Relaxed point defects in SrMnSiO5 (C2/c)

Each is one defect in a periodic cell, named by the atoms that it adds and removes. Nearby atoms may have rearranged, and its site needn't be the most stable one. Unless it was free, the lattice is the bulk crystal's, which may come from another functional.

One O vacancy (Mn12O59Si12Sr12, net moment 2 μB), relaxed in r2SCAN:
95
Lattice="6.604 -8.7774 0.0188 2.8437 8.7774 -6.3277 -2.8437 17.5549 6.3277" pbc="T T T"
Sr 8.767 1.481 -4.824
O 8.638 3.919 -4.798
Si 8.739 -1.677 -4.744
Si 5.214 2.527 -4.733
Sr 5.459 5.807 -4.667
O 5.415 8.232 -4.72
O 7.739 -2.596 -3.829
O 7.718 6.291 -3.809
O 2.922 8.13 -3.764
O 4.37 10.574 -3.829
O 5.924 3.256 -3.394
Mn 1.622 13.311 -3.154
Mn 8.017 -4.366 -3.137
Mn 4.658 8.776 -3.146
O 6.39 0.723 -2.65
O 3.498 13.909 -2.662
O 3.179 5.034 -2.577
O 1.683 11.391 -2.583
O 5.043 -1.799 -2.452
O 4.97 6.998 -2.461
O 6.4 9.441 -2.511
O 1.676 2.642 -2.436
Si 6.742 2.266 -2.277
O 7.287 -3.789 -1.586
O 3.959 0.523 -1.568
Si 3.984 6.046 -1.561
Sr 0.735 7.419 -1.634
O 3.836 9.285 -1.618
O 0.783 13.696 -1.561
Si 7.248 10.456 -1.545
Sr 3.933 11.701 -1.54
Si 4.126 14.899 -1.549
Sr 3.813 2.942 -1.414
Sr 7.212 7.325 -1.447
O 6.234 2.631 -0.773
O 6.221 -6.127 -0.72
O 2.957 6.922 -0.653
O 2.993 15.777 -0.745
O 4.808 -3.732 -0.585
O 3.032 -1.793 -0.631
O 4.875 5.065 -0.606
O 6.245 11.379 -0.632
O 1.544 18.248 -0.612
O 1.471 0.718 -0.535
O 4.827 13.882 -0.447
Mn 6.544 -4.336 -0.019
Mn 3.299 -0.004 0.046
Mn 6.608 4.388 0.007
Mn 3.411 8.684 0.046
Mn 6.568 13.176 0.042
Mn 3.27 17.528 0.005
O 5.291 8.032 0.534
O 5.082 -0.586 0.591
O 1.743 3.706 0.574
O 3.462 10.553 0.647
O 1.714 12.481 0.595
O 5.015 16.862 0.615
O 1.783 21.249 0.633
O 0.25 6.232 0.654
O 0.337 23.731 0.706
O 3.577 1.768 0.765
O 0.378 14.863 0.774
O 3.54 19.283 0.784
Sr 2.676 14.597 1.521
Si 5.886 -1.602 1.608
Sr 5.866 1.511 1.621
Si 2.545 2.717 1.616
O 5.836 3.865 1.581
O 2.561 8.272 1.599
Si 2.54 11.497 1.605
Si -0.672 15.796 1.599
O 2.467 16.972 1.554
O -0.698 21.402 1.61
Sr 2.458 5.858 1.699
Sr 5.648 10.199 1.705
O 4.816 6.138 2.435
O 1.301 19.152 2.371
O 1.534 10.59 2.521
O 3.374 3.722 2.609
O 0.152 8.153 2.577
O 3.42 12.486 2.568
O 0.024 16.767 2.737
Mn 5.117 4.382 3.168
Mn 1.9 8.812 3.196
Mn 1.751 17.481 3.152
O 3.676 9.481 3.712
O 0.283 13.854 3.77
O -1.196 11.383 3.854
O 2.301 7.097 3.958
Si 1.157 14.84 4.745
Sr -2.009 16.105 4.685
O 4.414 4.908 4.767
O 1.205 9.325 4.802
Si 4.419 10.483 4.78
Sr 1.035 11.709 4.84
